Relaxed point defects in ZnIn2GeN4 (I-42m)

Each is one defect in a periodic cell, named by the atoms that it adds and removes. Nearby atoms may have rearranged, and its site needn't be the most stable one. Unless it was free, the lattice is the bulk crystal's, which may come from another functional.

Ca in place of one In atom (CaGe8In15N32Zn8, atomic moments summing to 0.7 μB), loosely relaxed in r2SCAN:
64
Lattice="-9.5486 0 0 0 -9.5486 0 -4.7743 -4.7743 9.395" pbc="T T T"
Ge -2.377 -2.344 0.001
Zn -9.336 -0.098 0.036
Ge -2.454 -7.218 0.1
N -8.161 -5.909 0.916
N -6.022 -8.218 1.013
N -3.553 -5.958 1.039
N -5.973 -3.512 1.028
N -1.276 -3.468 1.033
N -3.495 -1.221 1.029
N -8.144 -1.417 1.061
N -9.859 -9.152 1.963
Ca -9.81 -6.91 1.986
In -7.088 -9.55 2.254
In -4.765 -7.11 2.345
In -7.164 -4.723 2.33
In -4.778 -2.341 2.336
In -2.398 -9.548 2.387
In -2.437 -4.695 2.368
In -9.575 -2.362 2.373
N -9.019 -8.928 3.018
N -5.876 -5.827 3.643
N -5.902 -10.61 3.654
N -3.674 -8.398 3.668
N -10.729 -5.796 3.706
N -8.437 -3.642 3.669
N -3.724 -3.619 3.67
N -10.862 -10.874 3.773
Zn -7.164 -11.916 4.679
Ge -9.744 -9.694 4.668
Ge -4.791 -9.516 4.705
Zn -2.395 -7.095 4.686
Ge -9.582 -4.742 4.696
Ge -4.793 -4.719 4.718
Zn -2.508 -2.473 4.811
Zn -6.96 -6.906 4.886
N -8.432 -10.595 5.663
N -10.679 -8.422 5.682
N -5.928 -8.387 5.727
N -8.426 -5.872 5.723
N -3.754 -10.644 5.788
N -3.694 -5.845 5.754
N -10.667 -3.668 5.793
N -5.915 -3.625 5.762
In -9.527 -11.904 6.991
In -11.951 -9.545 7.005
In -9.543 -7.171 6.997
In -4.827 -11.926 7.125
In -7.17 -9.548 7.061
In -4.773 -7.122 7.07
In -11.932 -4.774 7.072
In -7.174 -4.727 7.094
N -8.332 -13.018 8.328
N -10.774 -10.779 8.273
N -13.025 -8.253 8.298
N -8.246 -8.214 8.325
N -10.794 -6.066 8.329
N -13.032 -13.026 8.384
N -6.093 -10.812 8.424
N -6.005 -5.969 8.409
Zn -4.754 -9.475 9.347
Zn -9.554 -14.303 9.358
Ge -11.883 -11.853 9.353
Zn -9.529 -9.516 9.358
Ge -11.861 -7.223 9.365

Si in place of one N atom (Ge8In16N31SiZn8, charge -1), loosely relaxed in r2SCAN:
64
Lattice="-9.5486 0 0 0 -9.5486 0 -4.7743 -4.7743 9.395" pbc="T T T"
Zn -9.548 -9.546 0.016
N -5.978 -8.275 0.94
N -8.28 -5.979 0.943
N -1.334 -8.273 0.976
N -3.525 -6.035 1.047
N -6.037 -3.52 1.046
N -1.286 -3.49 1.029
N -8.277 -1.336 0.969
N -3.493 -1.285 1.026
In -7.054 -9.653 2.195
In -9.641 -7.063 2.206
In -2.379 -9.547 2.342
In -4.805 -7.177 2.348
In -7.181 -4.796 2.344
In -2.41 -4.75 2.338
In -9.551 -2.371 2.344
In -4.743 -2.416 2.337
N -3.666 -8.44 3.645
N -5.812 -5.805 3.642
N -8.444 -3.663 3.645
N -10.757 -10.752 3.672
N -5.83 -10.723 3.657
Si -8.274 -8.293 3.717
N -10.713 -5.839 3.659
N -3.635 -3.642 3.664
Ge -4.765 -9.563 4.695
Zn -2.39 -7.164 4.693
Ge -9.57 -4.755 4.698
Ge -4.732 -4.727 4.705
Zn -7.168 -2.385 4.69
Zn -2.427 -2.42 4.73
Ge -9.676 -9.662 4.774
Zn -6.958 -6.918 4.865
N -3.659 -5.874 5.745
N -5.879 -3.652 5.744
N -8.481 -10.76 5.796
N -3.679 -10.688 5.752
N -10.769 -8.474 5.799
N -5.803 -8.443 5.803
N -8.45 -5.782 5.815
N -10.698 -3.671 5.752
In -7.189 -9.548 6.986
In -9.548 -7.185 6.984
In -9.588 -11.993 7.086
In -4.795 -11.928 7.071
In -11.996 -9.587 7.087
In -4.732 -7.145 7.081
In -11.932 -4.793 7.072
In -7.14 -4.726 7.088
N -6.09 -10.808 8.341
N -8.278 -8.278 8.325
N -10.809 -6.089 8.34
N -13.055 -13.053 8.359
N -8.29 -13.057 8.367
N -10.824 -10.822 8.355
N -13.058 -8.292 8.365
N -6.045 -6.048 8.353
Ge -11.935 -11.931 9.387
Ge -7.217 -11.914 9.376
Zn -9.551 -9.548 9.378
Zn -4.82 -9.518 9.358
Ge -11.918 -7.213 9.371
Ge -7.169 -7.166 9.37
Zn -9.519 -4.816 9.357

Si in place of one N atom (Ge8In16N31SiZn8, charge +1), loosely relaxed in r2SCAN:
64
Lattice="-9.5486 0 0 0 -9.5486 0 -4.7743 -4.7743 9.395" pbc="T T T"
Ge -2.404 -7.185 0.012
Zn -4.839 -4.756 0.007
Ge -2.442 -2.342 0.048
Zn -9.529 -4.736 0.084
N -5.986 -8.223 0.88
N -1.318 -8.306 1.015
N -8.275 -6.057 0.99
N -3.514 -6.015 0.999
N -6.107 -3.471 1.016
N -8.3 -1.226 1
N -1.288 -3.433 1.054
N -3.591 -1.251 1.06
In -7.317 -9.256 2.157
In -2.428 -9.544 2.316
In -4.793 -7.153 2.267
In -7.201 -4.787 2.279
In -2.404 -4.74 2.309
In -9.506 -7.263 2.362
In -4.886 -2.362 2.354
In -9.546 -2.3 2.369
N -3.707 -8.408 3.628
N -10.691 -5.87 3.588
N -5.838 -5.825 3.579
N -8.465 -3.687 3.608
N -3.68 -3.605 3.639
N -10.722 -10.628 3.681
N -6.036 -10.607 3.752
Ge -9.804 -9.09 4.4
Ge -9.601 -4.779 4.64
Zn -2.394 -11.917 4.688
Si -7.402 -9.724 4.709
Ge -4.713 -9.55 4.667
Zn -2.43 -7.087 4.652
Zn -7.05 -6.898 4.697
Ge -4.725 -4.775 4.67
Zn -7.11 -2.772 4.731
N -6.169 -8.563 5.582
N -8.465 -5.904 5.679
N -3.685 -5.919 5.725
N -10.655 -3.644 5.714
N -3.708 -10.653 5.751
N -10.845 -8.335 5.779
N -5.821 -3.786 5.791
N -7.926 -10.866 5.909
In -9.507 -11.881 6.962
In -4.825 -11.939 7.049
In -9.589 -7.168 7.018
In -11.937 -4.762 7.022
In -11.995 -9.522 7.056
In -4.823 -7.13 7.055
In -7.22 -4.781 7.063
In -7.113 -9.551 7.414
N -13.049 -13.036 8.306
N -8.296 -13.026 8.318
N -10.803 -10.777 8.265
N -6.109 -6.055 8.345
N -10.84 -6.04 8.323
N -13.12 -8.252 8.351
N -8.342 -8.219 8.401
N -5.948 -10.861 8.49
Ge -11.925 -11.893 9.3
Zn -9.566 -4.769 9.33
Zn -4.808 -14.295 9.359
Ge -11.975 -7.117 9.365

Si in place of one N atom (Ge8In16N31SiZn8, charge +3), loosely relaxed in r2SCAN:
64
Lattice="-9.5486 0 0 0 -9.5486 0 -4.7743 -4.7743 9.395" pbc="T T T"
Ge -7.158 -2.399 0.006
Ge -2.371 -2.424 0.036
Zn -4.802 -9.568 0.077
Zn -4.771 -4.807 0.053
N -8.237 -5.985 0.934
N -1.256 -8.323 1.008
N -3.489 -6.108 1.044
N -1.255 -3.586 1.017
N -6.036 -3.499 1.038
N -8.29 -1.295 1
N -3.48 -1.297 1.049
N -6.159 -8.319 1.093
In -9.388 -7.25 2.096
In -4.814 -7.206 2.292
In -7.168 -4.765 2.32
In -2.403 -4.813 2.327
In -9.568 -2.415 2.263
In -4.759 -2.396 2.345
In -2.358 -9.571 2.357
In -7.292 -9.608 2.468
N -10.694 -10.773 3.643
N -3.677 -8.453 3.626
N -5.843 -5.843 3.604
N -8.418 -3.616 3.631
N -5.866 -10.687 3.657
N -3.629 -3.678 3.654
N -10.691 -5.845 3.868
Ge -9.272 -9.855 4.458
Si -9.581 -7.048 4.532
Zn -2.725 -7.086 4.644
Zn -2.435 -11.927 4.693
Ge -4.781 -9.562 4.673
Ge -4.766 -4.74 4.692
Ge -9.601 -4.491 4.719
Zn -7.093 -2.415 4.714
Zn -6.858 -7.006 4.777
N -10.28 -8.346 5.461
N -8.607 -5.987 5.611
N -3.643 -10.62 5.731
N -5.912 -8.441 5.712
N -5.903 -3.692 5.75
N -8.37 -10.794 5.788
N -3.723 -5.86 5.786
N -10.707 -3.56 5.818
In -4.756 -11.931 7.032
In -7.157 -9.588 7.039
In -11.857 -9.539 6.965
In -9.518 -11.937 7.133
In -4.775 -7.195 7.08
In -11.943 -4.779 7.056
In -7.142 -4.781 7.087
In -9.52 -7.199 7.303
N -13.048 -13.048 8.337
N -6.044 -10.856 8.339
N -10.795 -10.787 8.345
N -12.97 -8.284 8.281
N -6.066 -6.098 8.348
N -8.294 -13.126 8.396
N -8.229 -8.355 8.408
N -10.836 -6.027 8.379
Ge -11.922 -11.935 9.345
Zn -4.759 -9.56 9.312
Zn -4.752 -4.813 9.347
Ge -7.149 -11.969 9.377

Si in place of one N atom (Ge8In16N31SiZn8, atomic moments summing to 0.6 μB), loosely relaxed in r2SCAN:
64
Lattice="-9.5486 0 0 0 -9.5486 0 -4.7743 -4.7743 9.395" pbc="T T T"
Zn -0.005 -9.543 0.011
N -5.977 -8.253 0.945
N -8.282 -5.973 0.939
N -1.342 -8.282 0.972
N -3.518 -6.037 1.025
N -6.041 -3.509 1.049
N -1.284 -3.481 1.031
N -8.27 -1.292 1.018
N -3.501 -1.28 1.033
In -6.971 -9.643 2.193
In -9.669 -7.043 2.17
In -2.383 -9.55 2.345
In -4.775 -7.164 2.337
In -7.181 -4.792 2.336
In -2.417 -4.746 2.324
In -4.745 -2.416 2.343
In -9.551 -2.378 2.353
N -3.669 -8.442 3.648
N -10.724 -5.849 3.643
N -5.806 -5.81 3.626
N -8.443 -3.672 3.647
N -10.743 -10.739 3.676
N -5.844 -10.715 3.673
Si -8.309 -8.273 3.716
N -3.635 -3.638 3.665
Ge -4.757 -9.564 4.704
Zn -2.396 -7.162 4.693
Ge -9.572 -4.776 4.675
Ge -4.732 -4.725 4.702
Zn -7.181 -2.392 4.7
Zn -2.416 -2.422 4.732
Ge -9.695 -9.667 4.813
Zn -6.858 -6.946 4.87
N -8.438 -5.879 5.741
N -3.664 -5.877 5.741
N -10.68 -3.694 5.746
N -5.89 -3.661 5.738
N -8.482 -10.753 5.802
N -3.677 -10.689 5.758
N -10.775 -8.465 5.811
N -5.81 -8.447 5.807
In -7.193 -9.552 7.008
In -9.565 -7.189 7.02
In -9.596 -11.993 7.083
In -4.8 -11.94 7.066
In -12.007 -9.579 7.104
In -4.732 -7.136 7.092
In -11.94 -4.789 7.066
In -7.155 -4.759 7.055
N -8.292 -13.078 8.341
N -6.084 -10.815 8.339
N -8.278 -8.274 8.335
N -13.056 -13.055 8.359
N -10.826 -10.82 8.353
N -13.061 -8.266 8.385
N -10.816 -6.071 8.35
N -6.051 -6.041 8.353
Ge -11.943 -11.923 9.379
Ge -7.216 -11.928 9.357
Zn -9.555 -9.546 9.378
Zn -4.825 -9.513 9.36
Ge -11.92 -7.189 9.392
Ge -7.171 -7.158 9.377
Zn -9.516 -4.811 9.355

Si in place of one N atom (Ge8In16N31SiZn8, charge +2, atomic moments summing to 0.7 μB), loosely relaxed in r2SCAN:
64
Lattice="-9.5486 0 0 0 -9.5486 0 -4.7743 -4.7743 9.395" pbc="T T T"
Ge -2.409 -7.19 0.022
Zn -4.854 -4.754 0.012
Zn -9.515 -4.74 0.071
Ge -2.459 -2.337 0.057
N -6.014 -8.212 0.897
N -1.322 -8.308 1.025
N -8.278 -6.057 1
N -3.523 -6.012 0.993
N -6.12 -3.471 1.023
N -1.301 -3.449 1.034
N -8.327 -1.251 0.974
N -3.606 -1.252 1.081
In -7.341 -9.301 2.099
In -2.44 -9.54 2.318
In -9.512 -7.248 2.342
In -4.801 -7.139 2.264
In -7.204 -4.79 2.288
In -2.413 -4.743 2.306
In -9.56 -2.335 2.338
In -4.904 -2.366 2.359
N -3.714 -8.392 3.622
N -10.691 -5.881 3.582
N -5.85 -5.832 3.59
N -8.484 -3.692 3.601
N -3.692 -3.601 3.636
N -10.697 -10.625 3.651
N -6.122 -10.522 3.723
Ge -9.726 -9.158 4.355
Zn -2.422 -7.091 4.646
Ge -9.616 -4.779 4.641
Zn -2.397 -11.912 4.68
Ge -4.735 -9.51 4.656
Ge -4.727 -4.778 4.673
Si -7.393 -9.777 4.809
Zn -7.046 -6.854 4.755
Zn -7.159 -2.816 4.755
N -6.208 -8.564 5.589
N -3.727 -10.636 5.711
N -10.751 -8.343 5.706
N -8.475 -5.876 5.695
N -3.688 -5.93 5.723
N -10.674 -3.638 5.706
N -5.822 -3.777 5.788
N -7.916 -10.906 5.982
In -9.525 -11.913 6.996
In -4.822 -11.924 7.039
In -11.96 -9.518 6.989
In -9.583 -7.152 7.02
In -11.951 -4.761 7.021
In -4.824 -7.121 7.071
In -7.219 -4.765 7.081
In -7.124 -9.554 7.484
N -13.061 -13.032 8.304
N -10.819 -10.771 8.258
N -13.095 -8.271 8.31
N -6.123 -6.057 8.349
N -10.849 -6.04 8.32
N -8.311 -13.042 8.351
N -8.363 -8.208 8.413
N -5.939 -10.874 8.503
Zn -4.826 -14.29 9.346
Ge -11.944 -11.882 9.292
Ge -11.976 -7.133 9.348
Zn -9.58 -4.776 9.349

Cr in place of one In atom (CrGe8In15N32Zn8, charge +3), relaxed in r2SCAN:
64
Lattice="-9.5486 0 0 0 -9.5486 0 -4.7743 -4.7743 9.395" pbc="T T T"
Ge -7.164 -2.392 0.009
Ge -2.387 -2.375 0.008
Zn -4.766 -0.002 0.004
N -6.046 -8.287 1.047
N -3.503 -6.028 1.041
N -6.063 -3.53 1.04
N -3.486 -1.241 1.04
N -1.281 -3.484 1.061
N -8.269 -1.283 1.061
N -1.151 -8.017 1.261
N -8.405 -6.311 1.276
In -7.168 -9.537 2.33
In -2.374 -9.539 2.35
Cr -9.553 -7.162 2.335
In -4.771 -7.157 2.331
In -2.38 -4.783 2.329
In -4.775 -2.385 2.342
In -7.173 -4.779 2.353
In -9.549 -2.385 2.354
N -8.722 -8.308 3.387
N -10.382 -6.017 3.403
N -10.68 -10.665 3.642
N -5.916 -10.645 3.646
N -3.668 -8.44 3.623
N -5.873 -5.876 3.623
N -8.419 -3.658 3.642
N -3.629 -3.674 3.644
Zn -7.157 -11.922 4.693
Ge -9.648 -9.539 4.694
Ge -4.782 -9.545 4.677
Zn -2.465 -7.252 4.735
Zn -7.075 -7.049 4.748
Ge -9.455 -4.782 4.693
Ge -4.766 -4.77 4.678
Zn -2.395 -2.394 4.689
N -3.66 -10.651 5.717
N -8.467 -10.61 5.694
N -10.683 -8.399 5.743
N -5.908 -8.414 5.699
N -8.412 -5.911 5.749
N -3.639 -5.903 5.703
N -10.639 -3.711 5.692
N -5.885 -3.664 5.716
In -9.548 -11.938 7.042
In -4.773 -11.931 7.01
In -7.174 -9.524 7.024
In -4.773 -7.159 7.046
In -11.925 -4.796 7.028
In -11.956 -9.559 7.057
In -9.549 -7.157 7.076
In -7.136 -4.754 7.062
N -13.077 -13.069 8.338
N -6.018 -10.796 8.336
N -8.23 -13.024 8.392
N -10.874 -10.852 8.387
N -13.063 -8.297 8.381
N -8.266 -8.271 8.364
N -10.828 -6.047 8.37
N -6.027 -6.022 8.382
Ge -11.947 -12.027 9.391
Ge -7.15 -11.84 9.39
Zn -9.557 -9.541 9.392
Zn -4.865 -9.477 9.355
Zn -14.24 -4.833 9.36

Cr in place of one In atom (CrGe8In15N32Zn8, charge +1, atomic moments summing to 1.8 μB), loosely relaxed in r2SCAN:
64
Lattice="-9.5486 0 0 0 -9.5486 0 -4.7743 -4.7743 9.395" pbc="T T T"
Zn -9.52 -9.535 0.023
Zn -4.771 -9.544 0.006
Ge -7.191 -7.203 0.011
Ge -2.359 -7.11 0.008
Zn -4.779 -4.772 0.001
Zn -0.029 -4.78 0.022
Ge -7.172 -2.39 0.008
Ge -2.377 -2.377 0.006
N -6.05 -8.281 1.035
N -3.501 -6.036 1.033
N -6.065 -3.52 1.045
N -3.483 -1.249 1.044
N -1.273 -3.493 1.052
N -8.275 -1.274 1.053
N -1.165 -8.114 1.183
N -8.389 -6.207 1.19
In -7.184 -9.521 2.342
In -2.362 -9.525 2.346
Cr -9.554 -7.158 2.339
In -4.773 -7.16 2.332
In -7.186 -4.794 2.346
In -2.366 -4.795 2.339
In -4.774 -2.384 2.342
In -9.548 -2.385 2.357
N -8.601 -8.316 3.493
N -10.5 -5.999 3.498
N -5.907 -10.643 3.641
N -3.661 -8.432 3.635
N -5.885 -5.888 3.635
N -3.64 -3.677 3.64
N -10.671 -10.661 3.653
N -8.424 -3.661 3.653
Zn -7.162 -11.928 4.687
Ge -9.596 -9.513 4.674
Ge -4.781 -9.536 4.677
Zn -2.379 -7.189 4.672
Zn -7.17 -7.128 4.672
Ge -9.502 -4.804 4.674
Ge -4.77 -4.78 4.678
Zn -2.388 -2.389 4.686
N -3.667 -10.652 5.719
N -8.455 -10.619 5.704
N -10.674 -8.416 5.746
N -5.91 -8.413 5.703
N -8.42 -5.901 5.747
N -3.638 -5.903 5.706
N -10.647 -3.702 5.704
N -5.882 -3.666 5.719
In -9.549 -11.936 7.038
In -4.775 -11.932 7.02
In -11.949 -9.549 7.044
In -7.165 -9.531 7.034
In -4.773 -7.16 7.041
In -11.934 -4.785 7.037
In -7.146 -4.768 7.048
In -9.549 -7.157 7.064
N -13.064 -13.06 8.338
N -6.031 -10.804 8.336
N -8.237 -13.032 8.376
N -10.863 -10.839 8.373
N -13.065 -8.297 8.376
N -8.266 -8.267 8.362
N -10.829 -6.051 8.364
N -6.024 -6.022 8.377

Cr in place of one In atom (CrGe8In15N32Zn8, charge +2, atomic moments summing to 0.9 μB), loosely relaxed in r2SCAN:
64
Lattice="-9.5486 0 0 0 -9.5486 0 -4.7743 -4.7743 9.395" pbc="T T T"
Zn -4.767 -9.55 0.006
Ge -7.182 -7.235 0.004
Ge -2.364 -7.092 0.006
Zn -4.779 -4.774 0
Zn -0.056 -4.758 0.002
Ge -7.171 -2.394 0.011
Ge -2.376 -2.382 0.011
Zn -9.491 -0.021 0.004
N -6.045 -8.288 1.042
N -3.502 -6.034 1.038
N -6.066 -3.53 1.043
N -3.479 -1.247 1.044
N -1.276 -3.498 1.064
N -8.27 -1.279 1.065
N -1.136 -8.062 1.214
N -8.415 -6.266 1.218
In -7.173 -9.527 2.339
In -2.358 -9.537 2.348
Cr -9.546 -7.163 2.34
In -4.769 -7.163 2.331
In -2.372 -4.8 2.339
In -4.773 -2.389 2.342
In -7.182 -4.79 2.35
In -9.546 -2.391 2.359
N -8.653 -8.291 3.465
N -10.439 -6.033 3.472
N -10.673 -10.668 3.649
N -5.911 -10.646 3.643
N -3.658 -8.441 3.625
N -5.88 -5.888 3.626
N -8.417 -3.663 3.65
N -3.633 -3.682 3.642
Zn -7.159 -11.93 4.69
Ge -9.62 -9.529 4.684
Ge -4.778 -9.541 4.676
Zn -2.408 -7.221 4.693
Zn -7.138 -7.1 4.696
Ge -9.476 -4.801 4.682
Ge -4.767 -4.782 4.678
Zn -2.389 -2.396 4.689
N -3.664 -10.655 5.717
N -8.459 -10.617 5.701
N -10.678 -8.413 5.748
N -5.909 -8.415 5.698
N -3.635 -5.912 5.7
N -10.64 -3.713 5.697
N -5.881 -3.671 5.717
N -8.415 -5.912 5.751
In -9.547 -11.942 7.04
In -4.772 -11.936 7.013
In -7.166 -9.53 7.03
In -4.772 -7.164 7.042
In -11.929 -4.798 7.031
In -11.954 -9.558 7.053
In -9.547 -7.163 7.075
In -7.137 -4.768 7.056
N -13.07 -13.071 8.337
N -6.023 -10.806 8.336
N -8.229 -13.032 8.385
N -10.869 -10.851 8.381
N -13.067 -8.301 8.383
N -8.262 -8.273 8.367
N -10.829 -6.054 8.37
N -6.02 -6.025 8.385

C in place of one N atom (CGe8In16N31Zn8, charge +1), loosely relaxed in r2SCAN:
64
Lattice="-9.5486 0 0 0 -9.5486 0 -4.7743 -4.7743 9.395" pbc="T T T"
Zn -4.773 -9.55 0.032
Zn -9.548 -9.549 0.017
Ge -7.169 -7.169 0.036
Zn -9.557 -4.774 0.032
Zn -4.776 -4.779 0.015
Ge -2.378 -2.378 0.024
N -1.313 -8.243 0.954
N -3.515 -6.04 1.038
N -6.041 -3.515 1.037
N -8.242 -1.314 0.955
N -6.046 -8.284 1.065
N -8.284 -6.042 1.058
N -1.27 -3.483 1.078
N -3.486 -1.271 1.071
In -7.175 -9.588 2.322
In -2.368 -9.491 2.31
In -9.588 -7.171 2.317
In -7.173 -4.764 2.347
In -2.387 -4.785 2.342
In -9.491 -2.364 2.315
In -4.784 -2.386 2.339
In -4.765 -7.171 2.35
C -9.002 -8.996 3.247
N -10.105 -10.1 3.288
N -5.878 -5.877 3.646
N -3.691 -3.691 3.64
N -5.883 -10.679 3.666
N -3.639 -8.44 3.674
N -10.676 -5.887 3.667
N -8.438 -3.643 3.674
Zn -7.166 -11.923 4.716
Ge -4.771 -9.56 4.673
Zn -11.921 -7.166 4.718
Ge -9.561 -4.772 4.674
Ge -4.784 -4.78 4.715
Zn -6.978 -6.976 4.884
Zn -2.609 -2.607 4.895
Ge -9.471 -9.465 4.986
N -3.654 -10.679 5.73
N -5.894 -8.438 5.721
N -8.439 -5.896 5.725
N -10.681 -3.656 5.727
N -3.664 -5.891 5.75
N -5.892 -3.662 5.751
N -8.42 -10.709 5.861
N -10.709 -8.418 5.87
In -9.59 -11.971 7.101
In -4.799 -11.944 7.089
In -11.97 -9.593 7.109
In -7.133 -9.528 7.096
In -4.759 -7.167 7.074
In -9.526 -7.133 7.104
In -11.944 -4.799 7.086
In -7.165 -4.758 7.077
N -8.301 -13.064 8.36
N -13.042 -13.046 8.365
N -10.83 -10.836 8.394
N -6.045 -10.805 8.367
N -13.069 -8.307 8.36
N -8.264 -8.27 8.385
N -6.053 -6.057 8.354
N -10.801 -6.04 8.368
Ge -7.193 -11.92 9.371
Ge -11.921 -7.192 9.369

C in place of one N atom (CGe8In16N31Zn8, charge +3), loosely relaxed in r2SCAN:
64
Lattice="-9.5486 0 0 0 -9.5486 0 -4.7743 -4.7743 9.395" pbc="T T T"
Ge -2.412 -7.169 0.044
Zn -0.071 -4.755 0.006
Ge -2.405 -2.423 0.027
Zn -9.579 -9.559 0.07
Zn -4.813 -4.742 0.05
Ge -7.18 -2.345 0.076
N -5.989 -8.32 0.527
N -1.305 -8.283 1.089
N -8.312 -6.05 1.06
N -3.55 -6.05 1.068
N -6.076 -3.487 1.078
N -1.297 -3.531 1.055
N -3.512 -1.328 1.087
N -8.281 -1.211 1.149
C -6.168 -8.382 1.681
In -9.58 -2.446 2.345
In -2.423 -9.576 2.36
In -9.528 -7.229 2.379
In -7.181 -4.764 2.354
In -2.388 -4.762 2.379
In -4.857 -2.35 2.405
In -4.563 -7.012 2.626
In -7.619 -9.579 2.877
N -10.753 -10.756 3.665
N -5.997 -10.661 3.75
N -3.647 -8.496 3.737
N -10.646 -5.942 3.665
N -5.905 -5.835 3.693
N -8.466 -3.693 3.672
N -3.691 -3.65 3.671
Ge -4.839 -9.557 4.743
Zn -11.928 -7.15 4.733
Ge -9.568 -4.797 4.716
Ge -4.775 -4.73 4.746
Zn -7.216 -2.479 4.742
Ge -9.739 -9.745 4.808
Zn -2.468 -2.434 4.753
Zn -6.999 -6.96 4.9
N -10.666 -8.439 5.713
N -3.686 -5.904 5.747
N -8.486 -10.703 5.77
N -3.712 -10.652 5.777
N -5.949 -8.414 5.764
N -8.452 -5.919 5.76
N -10.686 -3.69 5.758
N -5.938 -3.682 5.762
In -4.886 -11.917 7.026
In -12.019 -9.46 7.036
In -9.597 -11.997 7.107
In -7.215 -9.551 7.079
In -9.561 -7.203 7.061
In -4.795 -7.146 7.104
In -11.965 -4.794 7.062
In -7.158 -4.793 7.088
N -13.136 -13.048 8.322
N -10.868 -10.752 8.309
N -8.283 -13.074 8.382
N -6.099 -10.823 8.388
N -8.311 -8.292 8.388
N -13.073 -8.235 8.422
N -10.843 -6.069 8.359
N -6.069 -6.055 8.413
Ge -12.184 -11.719 9.144
Zn -9.347 -5.025 9.208

C in place of one N atom (CGe8In16N31Zn8, atomic moments summing to 0.7 μB), loosely relaxed in r2SCAN:
64
Lattice="-9.5486 0 0 0 -9.5486 0 -4.7743 -4.7743 9.395" pbc="T T T"
Zn -0.007 -9.545 0.005
Ge -7.163 -2.378 0.005
N -6.037 -8.271 1.021
N -1.293 -8.274 1.026
N -8.289 -6.035 1.016
N -3.508 -6.047 1.024
N -6.054 -3.499 1.038
N -1.279 -3.492 1.034
N -3.505 -1.276 1.036
N -8.272 -1.256 1.056
In -2.389 -9.552 2.346
In -4.768 -7.163 2.338
In -9.571 -7.147 2.334
In -7.173 -4.78 2.335
In -2.401 -4.766 2.331
In -9.552 -2.385 2.349
In -4.773 -2.394 2.342
In -7.116 -9.535 2.359
N -10.695 -5.873 3.645
N -5.877 -5.88 3.64
N -10.684 -10.683 3.663
N -5.874 -10.684 3.664
C -8.458 -8.419 3.66
N -3.666 -8.442 3.654
N -8.441 -3.669 3.652
N -3.662 -3.659 3.655
Zn -7.176 -11.936 4.703
Ge -9.581 -9.565 4.725
Ge -4.77 -9.56 4.697
Zn -7.115 -7.155 4.673
Zn -2.392 -7.163 4.698
Ge -9.568 -4.779 4.678
Ge -4.774 -4.769 4.69
Zn -2.398 -2.397 4.707
N -5.887 -8.444 5.735
N -8.444 -5.919 5.704
N -3.672 -5.887 5.735
N -10.667 -3.677 5.74
N -5.897 -3.67 5.733
N -8.459 -10.692 5.761
N -3.67 -10.67 5.751
N -10.703 -8.444 5.766
In -4.79 -11.946 7.049
In -7.178 -9.557 7.035
In -9.566 -7.172 7.042
In -4.779 -7.159 7.045
In -11.947 -4.78 7.047
In -7.17 -4.788 7.03
In -9.569 -11.952 7.058
In -11.959 -9.556 7.07
N -8.28 -13.069 8.343
N -6.058 -10.823 8.347
N -8.279 -8.274 8.345
N -6.054 -6.048 8.347
N -13.056 -13.055 8.353
N -10.831 -10.826 8.358
N -13.06 -8.257 8.365
N -10.824 -6.047 8.354
Ge -11.948 -11.935 9.393
Ge -7.174 -11.938 9.379
Zn -9.557 -9.548 9.387
Zn -4.789 -9.545 9.39
Ge -7.169 -7.16 9.387
Zn -9.549 -4.779 9.392

C in place of one N atom (CGe8In16N31Zn8, charge +2, atomic moments summing to 0.7 μB), loosely relaxed in r2SCAN:
64
Lattice="-9.5486 0 0 0 -9.5486 0 -4.7743 -4.7743 9.395" pbc="T T T"
Zn -4.771 -9.549 0.029
Ge -7.162 -7.161 0.018
Zn -9.556 -4.767 0.029
Zn -4.776 -4.778 0.014
Ge -2.385 -2.384 0.022
N -1.307 -8.257 0.956
N -3.511 -6.043 1.04
N -6.045 -3.51 1.039
N -8.258 -1.306 0.961
N -6.043 -8.263 1.062
N -8.265 -6.035 1.052
N -1.283 -3.49 1.08
N -3.497 -1.282 1.071
In -7.154 -9.584 2.259
In -2.398 -9.494 2.277
In -9.582 -7.152 2.251
In -9.494 -2.394 2.286
In -4.794 -2.388 2.349
In -4.759 -7.161 2.357
In -7.163 -4.76 2.354
In -2.389 -4.796 2.352
N -10.074 -10.063 3.308
C -9.078 -9.064 3.256
N -5.877 -5.877 3.65
N -3.691 -3.691 3.639
N -5.92 -10.647 3.657
N -3.628 -8.452 3.669
N -10.644 -5.925 3.655
N -8.45 -3.633 3.669
Zn -7.163 -11.931 4.714
Ge -4.778 -9.553 4.675
Zn -11.926 -7.166 4.715
Ge -9.554 -4.78 4.675
Ge -4.782 -4.779 4.717
Zn -6.96 -6.958 4.911
Zn -2.615 -2.614 4.904
Ge -9.449 -9.453 5.061
N -3.662 -10.679 5.723
N -5.892 -8.435 5.727
N -8.436 -5.895 5.731
N -3.661 -5.893 5.746
N -10.681 -3.666 5.719
N -5.892 -3.661 5.748
N -8.402 -10.72 5.874
N -10.713 -8.404 5.879
In -9.591 -11.984 7.103
In -4.8 -11.945 7.087
In -11.981 -9.591 7.109
In -7.118 -9.527 7.115
In -4.755 -7.16 7.078
In -9.525 -7.119 7.123
In -11.947 -4.8 7.084
In -7.16 -4.754 7.082
N -8.298 -13.068 8.368
N -13.041 -13.044 8.364
N -10.825 -10.832 8.381
N -6.034 -10.81 8.38
N -13.07 -8.299 8.367
N -8.266 -8.273 8.386
N -6.056 -6.06 8.359
N -10.808 -6.031 8.38
Ge -7.193 -11.919 9.371
Ge -11.921 -7.19 9.371
Zn -4.778 -4.777 9.386
